Relaxed structures: Fm-3m PbS(111) on R-3m RbNdO2(0001)

6 cells of PbS(111) on 8 of RbNdO2(0001), with [1-21] along [1-210]; the film is strained by −0.2% and −0.2% in the plane and +0.2% along its normal. The learned potential PET-MAD placed the film on the substrate, for up to three pairs of terminations. DFT then relaxed up to 6 Å on each side of the interface, with the rest of the substrate held and the rest of the film rigid, and the same atoms of each slab alone.

The interface (24 Nd, 48 O, 42 Pb, 24 Rb and 42 S atoms), relaxed in r2SCAN+rVV10:
180
Lattice="-7.2678 0 0 0 -12.5882 0 0 0 57.6" pbc="T T F"
Rb -5.656 -9.559 6.916
Rb -0.205 -6.412 6.916
Rb -2.022 -3.265 6.916
Rb -3.839 -0.118 6.916
O -3.75 -10.555 8.71
O -5.567 -7.408 8.71
O -0.117 -4.261 8.71
O -1.933 -1.114 8.71
O -7.218 -10.459 8.904
O -1.767 -7.312 8.904
O -3.584 -4.165 8.904
O -5.401 -1.018 8.904
Nd -1.825 -11.54 9.857
Nd -3.642 -8.392 9.857
Nd -5.459 -5.245 9.857
Nd -0.008 -2.098 9.857
Nd -5.47 -11.546 10.118
Nd -0.019 -8.399 10.118
Nd -1.836 -5.252 10.118
Nd -3.653 -2.105 10.118
O -1.886 -9.48 11.201
O -3.703 -6.333 11.201
O -5.52 -3.186 11.201
O -0.07 -0.039 11.201
O -3.596 -12.563 11.295
O -5.413 -9.416 11.295
O -7.23 -6.269 11.295
O -1.779 -3.122 11.295
Rb -3.634 -10.49 13.267
Rb 0 -10.49 13.267
Rb -5.451 -7.343 13.267
Rb -1.817 -7.343 13.267
Rb -3.634 -4.196 13.267
Rb 0 -4.196 13.267
Rb -5.451 -1.049 13.267
Rb -1.817 -1.049 13.267
O -5.451 -11.539 15.332
O -1.817 -11.539 15.332
O -3.634 -8.392 15.332
O 0 -8.392 15.332
O -5.451 -5.245 15.332
O -1.817 -5.245 15.332
O -3.634 -2.098 15.332
O 0 -2.098 15.332
Nd -5.451 -9.441 16.526
Nd -1.817 -9.441 16.526
Nd -3.634 -6.294 16.526
Nd 0 -6.294 16.526
Nd -5.451 -3.147 16.526
Nd -1.817 -3.147 16.526
Nd -3.634 0 16.526
Nd 0 0 16.526
O -3.634 -10.49 17.72
O 0 -10.49 17.72
O -5.451 -7.343 17.72
O -1.817 -7.343 17.72
O -3.634 -4.196 17.72
O 0 -4.196 17.72
O -5.451 -1.049 17.72
O -1.817 -1.049 17.72
Rb -5.451 -11.539 19.786
Rb -1.817 -11.539 19.786
Rb -3.634 -8.392 19.786
Rb 0 -8.392 19.786
Rb -5.451 -5.245 19.786
Rb -1.817 -5.245 19.786
Rb -3.634 -2.098 19.786
Rb 0 -2.098 19.786
O -7.197 -6.234 21.792
O -3.535 -6.213 21.83
O -3.553 -12.575 21.877
O -5.44 -9.418 21.855
O -1.693 -9.412 21.874
O -5.338 -3.164 21.883
O -1.781 -3.146 21.907
O -7.223 -12.502 21.954
Nd -5.34 -7.33 22.895
Nd -1.74 -7.329 22.964
Nd -7.201 -4.109 23.023
Nd -3.547 -10.472 23.059
Nd -3.53 -4.133 23.061
Nd -5.384 -0.998 23.098
Nd -7.204 -10.493 23.179
Nd -1.76 -0.994 23.221
O -3.57 -8.303 24.076
O -5.343 -11.462 24.218
O -7.165 -2.092 24.187
O -3.597 -2.097 24.235
O -1.802 -11.488 24.272
O -5.48 -5.323 24.343
O -1.633 -5.297 24.278
O -7.109 -8.097 24.355
Pb -7.055 -6.219 25.723
Rb -4.998 -9.255 26.243
Rb -2.952 -6.792 26.383
Rb -4.206 -3.791 26.398
Rb -4.234 -0.2 26.411
Pb -0.676 -11.012 26.979
Pb -0.598 -2.433 26.986
S -1.9 -9.065 28.294
S -5.439 -6.636 28.413
S -1.812 -4.448 28.447
S -1.796 -0.39 28.423
S -5.696 -2.328 28.573
S -5.642 -10.944 28.713
Pb -6.75 -8.686 30.073
Pb -6.715 -4.651 30.074
Pb -3.125 -10.806 30.235
Pb -3.139 -6.646 30.181
Pb -3.052 -2.529 30.279
Pb -6.71 -0.345 30.348
S -4.309 -8.727 31.833
S -4.246 -4.607 31.839
S -0.709 -10.786 31.983
S -0.682 -6.639 31.977
S -0.742 -2.524 31.972
S -4.299 -0.394 31.976
Pb -5.526 -10.856 33.642
Pb -1.892 -8.758 33.642
Pb -5.526 -6.66 33.642
Pb -1.892 -4.562 33.642
Pb -5.526 -2.464 33.642
Pb -1.892 -0.366 33.642
S -3.103 -10.856 35.361
S -6.737 -8.758 35.361
S -3.103 -6.66 35.361
S -6.737 -4.562 35.361
S -3.103 -2.464 35.361
S -6.737 -0.366 35.361
Pb -0.681 -10.856 37.081
Pb -4.315 -8.758 37.081
Pb -0.681 -6.66 37.081
Pb -4.315 -4.562 37.081
Pb -0.681 -2.464 37.081
Pb -4.315 -0.366 37.081
S -5.526 -10.856 38.8
S -1.892 -8.758 38.8
S -5.526 -6.66 38.8
S -1.892 -4.562 38.8
S -5.526 -2.464 38.8
S -1.892 -0.366 38.8
Pb -3.103 -10.856 40.52
Pb -6.737 -8.758 40.52
Pb -3.103 -6.66 40.52
Pb -6.737 -4.562 40.52
Pb -3.103 -2.464 40.52
Pb -6.737 -0.366 40.52
S -0.681 -10.856 42.239
S -4.315 -8.758 42.239
S -0.681 -6.66 42.239
S -4.315 -4.562 42.239
S -0.681 -2.464 42.239
S -4.315 -0.366 42.239
Pb -5.526 -10.856 43.959
Pb -1.892 -8.758 43.959
Pb -5.526 -6.66 43.959
Pb -1.892 -4.562 43.959
Pb -5.526 -2.464 43.959
Pb -1.892 -0.366 43.959
S -3.012 -10.854 45.65
S -3.012 -6.658 45.65
S -3.012 -2.462 45.65
S -6.819 -8.756 45.743
S -6.819 -4.56 45.743
S -6.819 -0.364 45.743
Pb -0.681 -10.852 47.416
Pb -4.369 -8.751 47.424
Pb -0.681 -6.657 47.416
Pb -4.369 -4.555 47.424
Pb -0.681 -2.46 47.416
Pb -4.369 -0.359 47.424
S -5.418 -10.847 49.058
S -5.418 -6.651 49.058
S -5.418 -2.454 49.058
S -2.08 -8.752 49.265
S -2.08 -4.556 49.265
S -2.08 -0.36 49.265
Pb -3.287 -10.851 50.578
Pb -3.287 -6.655 50.578
Pb -3.287 -2.459 50.578

The strained slab of Fm-3m PbS(111) alone (42 Pb and 42 S atoms), relaxed in r2SCAN+rVV10:
84
Lattice="-7.2678 0 0 0 -12.5882 0 0 0 38.4" pbc="T T F"
Pb -0.241 -10.767 7.484
Pb -0.242 -6.573 7.484
Pb -0.242 -2.376 7.485
S -1.48 -8.67 8.768
S -1.477 -4.474 8.77
S -1.477 -0.277 8.769
S -5.344 -10.765 8.964
S -5.344 -6.57 8.963
S -5.344 -2.374 8.965
Pb -2.824 -10.767 10.623
Pb -6.403 -8.668 10.582
Pb -2.825 -6.571 10.623
Pb -6.401 -4.473 10.583
Pb -2.823 -2.375 10.624
Pb -6.401 -0.276 10.582
S -3.97 -8.669 12.266
S -3.969 -4.473 12.267
S -3.969 -0.277 12.267
S -0.484 -10.766 12.367
S -0.484 -6.57 12.367
S -0.483 -2.374 12.367
Pb -5.255 -10.766 14.042
Pb -1.621 -8.668 14.042
Pb -5.255 -6.57 14.042
Pb -1.621 -4.472 14.042
Pb -5.255 -2.374 14.042
Pb -1.621 -0.276 14.042
S -2.833 -10.766 15.762
S -6.467 -8.668 15.762
S -2.833 -6.57 15.762
S -6.467 -4.472 15.762
S -2.833 -2.374 15.762
S -6.467 -0.276 15.762
Pb -0.41 -10.766 17.481
Pb -4.044 -8.668 17.481
Pb -0.41 -6.57 17.481
Pb -4.044 -4.472 17.481
Pb -0.41 -2.374 17.481
Pb -4.044 -0.276 17.481
S -5.255 -10.766 19.201
S -1.621 -8.668 19.201
S -5.255 -6.57 19.201
S -1.621 -4.472 19.201
S -5.255 -2.374 19.201
S -1.621 -0.276 19.201
Pb -2.833 -10.766 20.92
Pb -6.467 -8.668 20.92
Pb -2.833 -6.57 20.92
Pb -6.467 -4.472 20.92
Pb -2.833 -2.374 20.92
Pb -6.467 -0.276 20.92
S -0.41 -10.766 22.64
S -4.044 -8.668 22.64
S -0.41 -6.57 22.64
S -4.044 -4.472 22.64
S -0.41 -2.374 22.64
S -4.044 -0.276 22.64
Pb -5.255 -10.766 24.359
Pb -1.621 -8.668 24.359
Pb -5.255 -6.57 24.359
Pb -1.621 -4.472 24.359
Pb -5.255 -2.374 24.359
Pb -1.621 -0.276 24.359
S -2.741 -10.764 26.05
S -2.741 -6.569 26.05
S -2.741 -2.372 26.05
S -6.549 -8.666 26.143
S -6.549 -4.47 26.143
S -6.549 -0.274 26.143
Pb -0.411 -10.762 27.816
Pb -4.098 -8.661 27.824
Pb -0.411 -6.566 27.816
Pb -4.098 -4.465 27.824
Pb -0.411 -2.37 27.816
Pb -4.098 -0.269 27.824
S -5.148 -10.757 29.459
S -5.148 -6.561 29.459
S -5.148 -2.365 29.459
S -1.809 -8.662 29.665
S -1.809 -4.466 29.665
S -1.809 -0.27 29.665
Pb -3.017 -10.761 30.978
Pb -3.017 -6.565 30.978
Pb -3.017 -2.369 30.978
